Relaxed structures from a DFT study of a regular Si-N bond near the interface of Si3N4 on the polar faces of GaN

They can include metastable forms and reference structures, such as a clean host or a free molecule. Learned potentials proposed many of the starting structures, and made any amorphous part.

A reaction's end (Ga75H23N146Si50), relaxed in HSE06:
294
Lattice="11.4786 0 0 -0.4415 11.4701 0 -0.2932 -0.2245 23.9293" pbc="T T T"
H 7.26 10.286 0.023
N 10.165 1.232 0.443
N 0.034 6.63 0.534
N 9.188 4.405 0.681
N 6.998 1.963 0.815
N 3.843 2.713 0.835
N 0.767 3.568 0.831
N 6.138 4.977 0.764
N 2.167 8.859 0.848
N 10.543 9.637 0.792
N 4.307 11.085 0.772
N 1.689 0.433 0.86
N 3.061 5.774 0.898
N 8.312 7.357 0.93
N 5.278 8.077 0.921
N 7.424 10.4 1.01
Ga 8.743 2.499 1.252
Ga 9.236 10.973 1.32
Ga 6.534 0.267 1.446
Ga 0.407 1.682 1.358
Ga 5.695 3.171 1.41
Ga 10.956 4.875 1.412
Ga 4.762 6.259 1.429
Ga 1.782 7.03 1.372
Ga 10.14 7.84 1.351
Ga 0.843 10.184 1.399
Ga 3.38 0.9 1.452
Ga 2.586 4.078 1.469
Ga 7.852 5.561 1.457
Ga 3.922 9.336 1.498
Ga 7.01 8.614 1.572
N 0.357 1.743 3.337
N 8.801 2.505 3.27
N 10.97 4.832 3.334
N 10.11 7.846 3.314
N 9.223 10.938 3.3
N 6.537 0.193 3.401
N 3.48 0.946 3.404
N 5.657 3.26 3.37
N 2.572 3.998 3.411
N 7.879 5.549 3.379
N 4.82 6.314 3.395
N 1.693 7.089 3.357
N 3.913 9.363 3.417
N 0.817 10.123 3.37
N 7.009 8.612 3.474
Ga 1.685 0.452 3.985
Ga 10.095 1.237 3.992
Ga 7.016 1.994 3.955
Ga 3.905 2.732 4.029
Ga 0.804 3.509 3.998
Ga 9.215 4.267 3.981
Ga 6.108 5.027 4.023
Ga 3.026 5.804 3.982
Ga -0.05 6.6 4.018
Ga 8.357 7.332 4.021
Ga 2.125 8.861 4.025
Ga 10.532 9.646 3.979
Ga 7.46 10.428 4.011
Ga 5.233 8.083 4.061
Ga 4.348 11.156 4.057
N 7.01 1.985 5.929
N 9.217 4.273 5.932
N 3.023 5.803 5.948
N 10.529 9.646 5.938
N 1.69 0.457 5.96
N 10.095 1.222 5.956
N 3.904 2.741 5.979
N 0.81 3.51 5.954
N 6.118 5.03 5.964
N -0.065 6.581 5.964
N 8.346 7.342 5.961
N 5.229 8.094 5.995
N 2.132 8.873 5.972
N 7.456 10.413 5.962
N 4.345 11.158 6
Ga 6.562 0.208 6.599
Ga 3.448 0.964 6.621
Ga 0.382 1.73 6.622
Ga 8.764 2.491 6.584
Ga 5.676 3.241 6.591
Ga 2.579 4.022 6.598
Ga 10.981 4.787 6.591
Ga 7.887 5.55 6.565
Ga 4.786 6.297 6.599
Ga 1.714 7.083 6.594
Ga 10.105 7.876 6.603
Ga 7.006 8.623 6.578
Ga 3.897 9.369 6.613
Ga 0.81 10.15 6.619
Ga 9.218 10.91 6.611
N 8.76 2.495 8.537
N 5.668 3.235 8.543
N 10.993 4.789 8.543
N 7.881 5.563 8.502
N 4.789 6.286 8.546
N 1.718 7.086 8.535
N 6.998 8.626 8.522
N 6.549 0.193 8.561
N 3.447 0.964 8.576
N 0.39 1.727 8.594
N 2.579 4.017 8.557
N 10.11 7.902 8.552
N 3.893 9.355 8.552
N 0.817 10.146 8.59
N 9.215 10.908 8.572
Ga 9.206 4.298 9.128
Ga -0.053 6.599 9.138
Ga 8.335 7.352 9.121
Ga 5.235 8.08 9.14
Ga 10.087 1.227 9.192
Ga 6.994 1.978 9.187
Ga 3.898 2.749 9.214
Ga 0.835 3.513 9.238
Ga 6.129 5.015 9.156
Ga 3.014 5.798 9.198
Ga 2.134 8.857 9.22
Ga 7.444 10.396 9.188
Ga 4.321 11.139 9.176
Ga 1.708 0.44 9.279
Ga 10.547 9.678 9.283
N 8.344 7.374 11.035
N 10.064 1.241 11.133
N 9.199 4.337 11.052
N 6.142 4.981 11.107
N 3.005 5.801 11.144
N -0.06 6.632 11.058
N 5.246 8.042 11.077
N 4.28 11.088 11.112
N 6.993 1.96 11.155
N 3.897 2.755 11.169
N 0.83 3.527 11.234
N 2.145 8.83 11.177
N 7.429 10.392 11.159
N 1.718 0.424 11.259
N 10.553 9.74 11.316
Ga 6.477 0.155 11.715
Ga 8.774 2.562 11.696
Ga 10.961 4.865 11.651
Ga 7.872 5.619 11.714
Ga 4.798 6.247 11.705
Ga 10.09 7.894 11.731
Ga 6.998 8.583 11.703
Ga 3.931 9.277 11.746
Ga 0.354 1.71 11.843
Ga 5.667 3.214 11.773
Ga 1.674 7.05 11.815
Ga 3.49 0.96 11.857
Ga 2.605 4.051 11.92
Ga 9.128 10.999 11.861
Ga 0.929 10.102 12.004
H 3.745 1.111 13.442
H 0.213 1.517 13.386
N 6.107 0.009 13.549
N 8.946 2.947 13.547
N 10.796 5.194 13.584
N 8.084 5.768 13.629
N 5.015 6.088 13.601
N 9.991 7.81 13.627
N 6.979 8.269 13.592
N 1.394 7.128 13.737
N 4.055 8.669 13.739
N 2.947 4.273 13.798
N 9.025 -0.003 13.937
N 5.575 3.124 13.87
H -0.016 4.531 14.007
N 1.564 9.811 13.957
H 6.544 3.378 14.09
Si 9.155 4.567 14.075
Si 8.397 7.408 14.147
H 4.263 9.602 14.123
Si 5.492 7.598 14.191
Si -0.224 6.831 14.261
Si 4.55 4.638 14.358
H 0.454 2.652 14.46
Si 2.379 8.334 14.478
H 9.322 10.972 14.486
Si 5.607 1.333 14.582
Si 6.96 11.179 14.62
Si 8.84 1.714 14.711
N 0.555 3.395 15.155
N 7.261 1.372 15.285
Si 2.176 3.907 15.269
Si 0.898 10.594 15.251
N 1.525 0.8 15.508
N 9.206 4.319 15.741
N 10.675 10.645 15.674
N 3.367 2.738 15.844
N 4.66 0.463 15.901
N 10.105 1.833 15.905
N 5.691 7.643 15.901
N 8.464 7.851 15.853
N 6.587 10.171 15.922
N -0.396 6.78 16.009
N 4.699 4.827 16.088
Si 10.616 3.456 16.168
N 2.803 8.038 16.166
Si -0.095 0.802 16.279
Si 3.024 1.176 16.278
H 9.045 5.105 16.355
N 1.945 5.25 16.401
Si 7.035 8.584 16.433
Si 9.801 7.577 16.893
Si 4.375 7.925 16.895
N 1.287 10.022 16.89
Si 5.272 10.863 16.913
Si 4.531 3.336 16.981
H 6.41 2.045 17.059
Si 0.487 5.747 17.149
Si 3.44 5.389 17.202
Si -0.364 10.194 17.293
N 4.244 9.574 17.517
N 11.066 4.21 17.609
Si 2.51 9.16 17.591
N 5.685 2.349 17.713
H 6.805 6.048 17.841
N 2.593 1.353 17.924
N 10.298 8.911 17.929
N -0.142 0.31 17.999
N 9.395 6.427 18.086
N 4.061 6.695 18.095
N 7.084 8.767 18.147
N 6.844 0.117 18.168
N 3.498 3.998 18.201
H 2.045 0.613 18.334
N 0.593 6.748 18.577
H 8.742 2.139 18.674
Si 7.925 5.988 18.795
Si 2.675 2.725 18.938
Si 7.368 10.359 18.871
Si 10.061 3.888 19.046
Si 5.903 1.275 19.145
N 9.652 2.206 19.116
N 8.355 4.423 19.335
N 2.108 8.842 19.325
Si 10.368 0.682 19.416
Si 10.562 6.511 19.371
N 8.977 10.672 19.492
Si 10.105 9.295 19.629
Si 6.502 8.123 19.71
Si 4.274 6.274 19.814
N 4.98 -0.066 19.946
Si 1.596 7.261 19.921
N 1.299 3.027 19.962
N 3.813 2.291 20.124
N 10.929 4.976 20.071
N 5.425 4.902 20.174
N 2.555 5.853 20.245
N 7.494 6.856 20.245
N 9.887 7.774 20.31
N 4.894 7.926 20.255
N 6.642 9.752 20.31
N 6.396 2.477 20.357
Si 7.112 4.04 20.434
N 2.14 0.318 20.499
Si 1.124 4.656 20.602
N -0.027 9.887 20.575
Si 1.718 10.062 20.564
Si 3.774 0.726 20.798
Si 4.896 3.363 20.755
Si 4.787 9.744 20.789
Si 1.134 1.6 21.049
N 10.993 0.932 21.134
H -0.384 10.698 21.093
N 0.682 7.355 21.528
Si 8.688 7.37 21.465
H 0.138 8.215 21.479
N 3.144 9.895 21.653
Si 7.263 10.089 21.91
N 8.374 0.275 22.151
N 7.372 4.286 22.171
N 0.777 4.829 22.315
N 8.197 8.738 22.319
N 4.523 3.632 22.414
N 9.543 6.023 22.357
N 5.532 10.145 22.392
H 7.573 0.817 22.49
N 4.077 0.935 22.472
Si 9.812 1.254 22.503
N 1.68 2.301 22.533
N 10.129 3.029 22.523
H 3.425 7.503 22.473
H 5.532 6.109 22.562
Si -0.17 6.232 22.635
Si 8.975 4.39 22.835
H 3.259 6.861 22.815
Si 5.8 4.711 22.942
Si 3.432 2.403 23.042
Si 0.385 3.351 23.038
Si 4.057 10.826 22.951
H 10.183 9.398 23.702
H 5.019 7.896 23.833
H 1.93 8.634 23.759
H 7.965 7.293 23.851

A reaction's end (Ga75H23N146Si50), relaxed in HSE06:
294
Lattice="11.4786 0 0 -0.4415 11.4701 0 -0.2932 -0.2245 23.9293" pbc="T T T"
H 7.299 10.354 0.036
N 10.171 1.27 0.53
N 0.063 6.641 0.541
N 9.205 4.452 0.695
N 7.032 2 0.84
N 0.755 3.568 0.83
N 6.196 5.046 0.782
N 2.193 8.898 0.842
N 10.576 9.687 0.797
N 4.335 11.113 0.803
N 1.732 0.521 0.873
N 3.968 2.758 0.922
N 3.089 5.806 0.871
N 8.349 7.411 0.936
N 5.293 8.11 0.915
N 7.446 10.435 1.029
Ga 8.788 2.515 1.258
Ga 9.254 11.021 1.346
Ga 2.604 4.102 1.422
Ga 10.975 4.909 1.434
Ga 4.786 6.291 1.424
Ga 1.812 7.058 1.362
Ga 10.177 7.884 1.35
Ga 0.879 10.239 1.391
Ga 6.565 0.306 1.472
Ga 3.442 0.95 1.486
Ga 0.378 1.713 1.452
Ga 5.793 3.241 1.481
Ga 7.899 5.62 1.487
Ga 3.947 9.364 1.514
Ga 7.029 8.651 1.572
N 8.824 2.534 3.299
N 1.716 7.116 3.35
N 10.14 7.877 3.316
N 9.243 10.96 3.329
N 6.56 0.223 3.423
N 3.504 0.975 3.429
N 0.381 1.763 3.396
N 5.701 3.3 3.42
N 2.59 4.023 3.386
N 10.993 4.857 3.352
N 7.91 5.586 3.403
N 4.84 6.34 3.395
N 3.934 9.39 3.429
N 0.845 10.163 3.361
N 7.027 8.637 3.477
Ga 1.716 0.477 4.019
Ga 10.105 1.26 4.022
Ga 7.049 2.02 3.987
Ga 3.929 2.77 4.031
Ga 0.834 3.541 4.014
Ga 9.236 4.292 4
Ga 6.137 5.071 4.046
Ga 3.046 5.825 3.974
Ga -0.026 6.627 4.022
Ga 8.385 7.37 4.03
Ga 2.144 8.887 4.025
Ga 10.56 9.676 3.985
Ga 7.48 10.449 4.026
Ga 5.254 8.106 4.068
Ga 4.373 11.181 4.075
N 3.039 5.82 5.944
N 10.552 9.665 5.945
N 1.71 0.473 5.982
N 10.11 1.239 5.981
N 7.027 2.001 5.954
N 3.92 2.763 5.983
N 0.83 3.53 5.966
N 9.234 4.293 5.951
N 6.137 5.056 5.982
N -0.048 6.6 5.968
N 8.365 7.365 5.97
N 5.245 8.111 6.001
N 2.147 8.891 5.973
N 7.472 10.429 5.976
N 4.362 11.176 6.014
Ga 6.579 0.222 6.614
Ga 3.468 0.985 6.632
Ga 0.399 1.749 6.634
Ga 8.781 2.51 6.603
Ga 5.692 3.262 6.598
Ga 2.597 4.041 6.607
Ga 10.999 4.806 6.599
Ga 7.906 5.574 6.576
Ga 4.798 6.316 6.607
Ga 1.731 7.099 6.595
Ga 10.124 7.895 6.61
Ga 7.021 8.639 6.588
Ga 3.911 9.385 6.618
Ga 0.828 10.165 6.632
Ga 9.234 10.923 6.622
N 5.677 3.245 8.548
N 11.004 4.798 8.549
N 7.892 5.575 8.51
N 1.728 7.093 8.536
N 7.006 8.633 8.53
N 6.558 0.199 8.571
N 3.46 0.975 8.585
N 0.401 1.736 8.605
N 8.768 2.504 8.552
N 2.59 4.026 8.564
N 4.797 6.295 8.552
N 10.121 7.912 8.558
N 3.903 9.362 8.555
N 0.828 10.155 8.6
N 9.225 10.913 8.581
Ga 9.216 4.309 9.13
Ga -0.044 6.608 9.142
Ga 8.345 7.362 9.128
Ga 5.243 8.086 9.146
Ga 10.097 1.232 9.198
Ga 6.999 1.984 9.193
Ga 3.909 2.758 9.222
Ga 0.846 3.521 9.245
Ga 6.138 5.023 9.16
Ga 3.023 5.806 9.204
Ga 2.145 8.863 9.221
Ga 7.452 10.401 9.196
Ga 4.329 11.145 9.182
Ga 1.72 0.449 9.286
Ga 10.557 9.685 9.292
N 8.346 7.376 11.041
N 10.066 1.239 11.136
N 9.202 4.338 11.05
N 6.146 4.978 11.109
N 3.008 5.799 11.148
N -0.059 6.632 11.06
N 5.248 8.038 11.082
N 4.281 11.085 11.117
N 6.99 1.955 11.158
N 3.901 2.756 11.176
N 0.834 3.527 11.239
N 2.15 8.825 11.174
N 7.429 10.389 11.162
N 1.724 0.425 11.266
N 10.558 9.74 11.323
Ga 10.962 4.863 11.649
Ga 6.477 0.15 11.722
Ga 8.771 2.561 11.683
Ga 7.875 5.619 11.713
Ga 4.801 6.24 11.709
Ga 10.092 7.894 11.736
Ga 6.997 8.581 11.709
Ga 0.356 1.709 11.843
Ga 5.671 3.214 11.782
Ga 1.675 7.047 11.813
Ga 3.932 9.272 11.751
Ga 3.498 0.96 11.862
Ga 2.609 4.049 11.925
Ga 9.125 10.996 11.865
Ga 0.937 10.098 12
H 3.767 1.12 13.45
H 0.207 1.51 13.385
N 8.908 2.941 13.531
N 6.088 -0.018 13.553
N 10.784 5.177 13.579
N 8.075 5.758 13.629
N 5.016 6.066 13.604
N 9.984 7.796 13.63
N 6.97 8.258 13.596
N 1.388 7.11 13.732
N 4.054 8.643 13.738
N 2.951 4.257 13.802
N 8.998 -0.023 13.921
N 5.57 3.11 13.879
N 1.6 9.793 13.933
H -0.026 4.516 14.001
H 6.54 3.355 14.103
Si 9.14 4.553 14.07
Si 8.387 7.396 14.146
H 4.258 9.576 14.124
Si 5.484 7.577 14.19
Si -0.23 6.812 14.252
H 0.46 2.648 14.429
Si 4.549 4.621 14.369
Si 2.381 8.307 14.473
H 9.307 10.958 14.46
Si 5.581 1.312 14.579
Si 6.94 11.154 14.625
Si 8.812 1.696 14.68
N 0.557 3.379 15.136
Si 0.926 10.572 15.219
N 7.243 1.35 15.283
Si 2.174 3.891 15.268
N 1.536 0.78 15.483
N 10.692 10.604 15.578
N 9.198 4.292 15.735
N 10.107 1.812 15.824
N 4.635 0.444 15.903
N 3.353 2.721 15.856
N 5.662 7.616 15.899
N 8.442 7.827 15.853
N 6.566 10.147 15.932
N -0.401 6.751 15.995
Si 10.614 3.427 16.14
N 4.687 4.808 16.105
Si -0.106 0.767 16.179
N 2.784 8.013 16.167
Si 3.009 1.162 16.293
H 9.05 5.081 16.348
N 1.944 5.234 16.393
Si 7.003 8.55 16.433
Si 9.794 7.545 16.869
Si 4.353 7.904 16.904
N 1.278 10.01 16.872
Si 5.234 10.842 16.914
Si 4.509 3.319 16.996
H 6.368 2.012 17.073
Si 0.486 5.723 17.135
Si 3.424 5.369 17.216
Si -0.389 10.166 17.214
N 4.211 9.554 17.523
N 11.072 4.189 17.579
Si 2.483 9.136 17.594
N 5.654 2.33 17.731
H 6.795 6.047 17.824
N -0.197 0.286 17.878
N 2.569 1.336 17.948
N 10.305 8.878 17.877
N 9.394 6.402 18.066
N 4.03 6.681 18.112
N 6.998 8.712 18.146
N 6.772 0.088 18.173
N 3.465 3.975 18.217
H 2.01 0.591 18.333
H 8.619 2.233 18.335
N 0.596 6.708 18.576
N 9.508 2.206 18.82
Si 7.913 6.002 18.778
Si 7.285 10.306 18.84
Si 2.689 2.693 18.989
Si 10.009 3.867 18.969
Si 10.175 0.666 19.155
Si 5.868 1.265 19.174
N 8.344 4.442 19.317
N 2.088 8.816 19.34
N 8.902 10.606 19.335
Si 10.56 6.464 19.357
Si 10.08 9.268 19.566
Si 6.462 8.096 19.735
Si 4.257 6.251 19.831
Si 1.59 7.221 19.927
N 4.94 -0.064 19.998
N 10.915 4.908 20.04
N 1.338 2.965 20.082
N 3.851 2.284 20.158
N 5.424 4.902 20.151
N 7.495 6.855 20.238
N 2.54 5.811 20.282
N 9.899 7.746 20.278
N 4.862 7.902 20.297
N 6.61 9.733 20.319
N 6.435 2.482 20.351
Si 7.127 4.057 20.425
N 2.089 0.308 20.549
N -0.066 9.873 20.536
Si 1.095 4.604 20.631
Si 1.688 10.04 20.577
N 10.755 0.923 20.754
Si 4.951 3.361 20.76
Si 4.771 9.742 20.82
Si 3.727 0.732 20.86
Si 0.875 1.473 20.904
H -0.462 10.709 20.971
N 0.69 7.298 21.539
Si 8.706 7.359 21.45
H 0.101 8.129 21.486
N 3.124 9.908 21.688
Si 7.285 10.081 21.91
N 7.381 4.395 22.143
N 8.477 0.209 22.21
N 0.729 4.699 22.335
N 8.207 8.717 22.303
Si 9.963 1.249 22.408
N 4.763 3.645 22.44
N 9.57 6.033 22.359
N 5.541 10.146 22.413
N 4.063 0.945 22.531
N 9.945 3.055 22.488
N 0.553 1.657 22.615
H 2.426 2.904 22.64
H 5.516 6.197 22.587
H 7.734 0.751 22.665
Si -0.152 6.178 22.656
Si 8.935 4.433 22.838
Si 5.886 4.814 22.956
Si 4.076 10.832 22.983
Si 3.737 2.5 23.138
Si 0.118 3.273 23.061
H 1.119 1.087 23.3
H 10.199 9.448 23.708
H 5.039 7.944 23.827
H 1.969 8.675 23.752
H 8.001 7.345 23.854
